Relaxed crystal structures

Sc3CrO6 (R-3), relaxed in r2SCAN+U:
{"group": "R-3", "cell": {"a": 8.772, "c": 10.226}, "sites": [["Sc", "18f", 0.0426, 0.2673, 0.2051], ["Cr", "3a", 0, 0, 0], ["Cr", "3b", 0, 0, 0.5], ["O", "18f", 0.0247, 0.2086, 0.4008], ["O", "18f", 0.1867, 0.1592, 0.1216]]}

TmCr(BO3)2 (R-3), relaxed in r2SCAN+U:
{"group": "R-3", "cell": {"a": 4.738, "c": 15.326}, "sites": [["Tm", "3a", 0, 0, 0], ["Cr", "3b", 0, 0, 0.5], ["B", "6c", 0, 0, 0.241], ["O", "18f", 0.2773, -0.0245, 0.2439]]}

CrB3O6 (P63/m), relaxed in r2SCAN+U:
{"group": "P6_3/m", "cell": {"a": 6.944, "c": 5.257}, "sites": [["Cr", "2b", 0, 0, 0], ["B", "6h", 0.4439, 0.1754, 0.25], ["O", "6h", 0.2234, 0.0179, 0.25], ["O", "6h", 0.8888, 0.4907, 0.25]]}

Ga2Cr3O8 (C2/m), relaxed in r2SCAN+U:
{"group": "C2/m", "cell": {"a": 12.19, "b": 3.018, "c": 9.471, "beta": 125.5}, "sites": [["Cr", "2a", 0, 0, 0], ["Cr", "4i", 0.7593, 0, 0.3665], ["Ga", "4i", 0.457, 0, 0.2759], ["O", "4i", 0.6442, 0, 0.4568], ["O", "4i", 0.1639, 0, 0.2196], ["O", "4i", 0.8895, 0, 0.3071], ["O", "4i", 0.4392, 0, 0.072]]}

GaCrO3 (P21/m), relaxed in r2SCAN+U:
{"group": "P2_1/m", "cell": {"a": 8.426, "b": 3.048, "c": 9.576, "beta": 115.19}, "sites": [["Cr", "2e", 0.8731, 0.25, 0.052], ["Cr", "2e", 0.8554, 0.75, 0.3687], ["Ga", "2e", 0.2102, 0.75, 0.3337], ["Ga", "2e", 0.4671, 0.25, 0.2235], ["O", "2e", 0.0515, 0.75, 0.1267], ["O", "2e", 0.2895, 0.25, 0.0317], ["O", "2e", 0.8614, 0.25, 0.2472], ["O", "2e", 0.122, 0.75, 0.4789], ["O", "2e", 0.5962, 0.75, 0.2808], ["O", "2e", 0.3429, 0.25, 0.3525]]}

AlCrO3 (P21/m), relaxed in r2SCAN+U:
{"group": "P2_1/m", "cell": {"a": 8.275, "b": 2.992, "c": 9.47, "beta": 114.98}, "sites": [["Cr", "2e", 0.8668, 0.25, 0.0486], ["Cr", "2e", 0.848, 0.75, 0.3697], ["Al", "2e", 0.206, 0.75, 0.3292], ["Al", "2e", 0.4641, 0.25, 0.2321], ["O", "2e", 0.0507, 0.75, 0.1306], ["O", "2e", 0.2994, 0.25, 0.0427], ["O", "2e", 0.8445, 0.25, 0.2418], ["O", "2e", 0.1208, 0.75, 0.4708], ["O", "2e", 0.5832, 0.75, 0.2875], ["O", "2e", 0.3296, 0.25, 0.3452]]}

Fe2Cr3O8 (C2/m), relaxed in r2SCAN+U:
{"group": "C2/m", "cell": {"a": 12.333, "b": 3.022, "c": 9.508, "beta": 125.54}, "sites": [["Cr", "2a", 0, 0, 0], ["Cr", "4i", 0.7579, 0, 0.3661], ["Fe", "4i", 0.457, 0, 0.2769], ["O", "4i", 0.6468, 0, 0.459], ["O", "4i", 0.1617, 0, 0.2197], ["O", "4i", 0.8845, 0, 0.3096], ["O", "4i", 0.4397, 0, 0.0707]]}

Fe2Cr3O8 (C2/m), relaxed in HSE06:
{"group": "C2/m", "cell": {"a": 12.303, "b": 3.019, "c": 9.472, "beta": 125.71}, "sites": [["Cr", "2a", 0, 0, 0], ["Cr", "4i", 0.7579, 0, 0.3663], ["Fe", "4i", 0.4568, 0, 0.2767], ["O", "4i", 0.6465, 0, 0.4589], ["O", "4i", 0.1601, 0, 0.2171], ["O", "4i", 0.8841, 0, 0.3071], ["O", "4i", 0.441, 0, 0.0711]]}

Ga2Cr3O8 (C2/m), relaxed in HSE06:
{"group": "C2/m", "cell": {"a": 12.179, "b": 3.014, "c": 9.431, "beta": 125.61}, "sites": [["Cr", "2a", 0, 0, 0], ["Cr", "4i", 0.7589, 0, 0.3672], ["Ga", "4i", 0.4563, 0, 0.2758], ["O", "4i", 0.6437, 0, 0.457], ["O", "4i", 0.1616, 0, 0.2178], ["O", "4i", 0.8874, 0, 0.3046], ["O", "4i", 0.4401, 0, 0.0714]]}

Fe2Cr3O8 (P4332), relaxed in r2SCAN+U:
{"group": "P4_332", "cell": {"a": 8.244}, "sites": [["Fe", "8c", -0.0024, -0.0024, -0.0024], ["Cr", "12d", 0.125, 0.3693, 0.8807], ["O", "8c", 0.3881, 0.3881, 0.3881], ["O", "24e", 0.1098, 0.1393, 0.3902]]}

Fe2Cr3O8 (P63mc), relaxed in r2SCAN+U:
{"group": "P6_3mc", "cell": {"a": 5.828, "c": 9.18}, "sites": [["Fe", "2b", "1/3", "2/3", 0.925], ["Fe", "2b", "1/3", "2/3", 0.5335], ["Cr", "6c", 0.162, 0.838, 0.2457], ["O", "2a", 0, 0, 0.3528], ["O", "2b", "1/3", "2/3", 0.1331], ["O", "6c", 0.4845, 0.5155, 0.375], ["O", "6c", 0.1662, 0.8338, 0.6446]]}
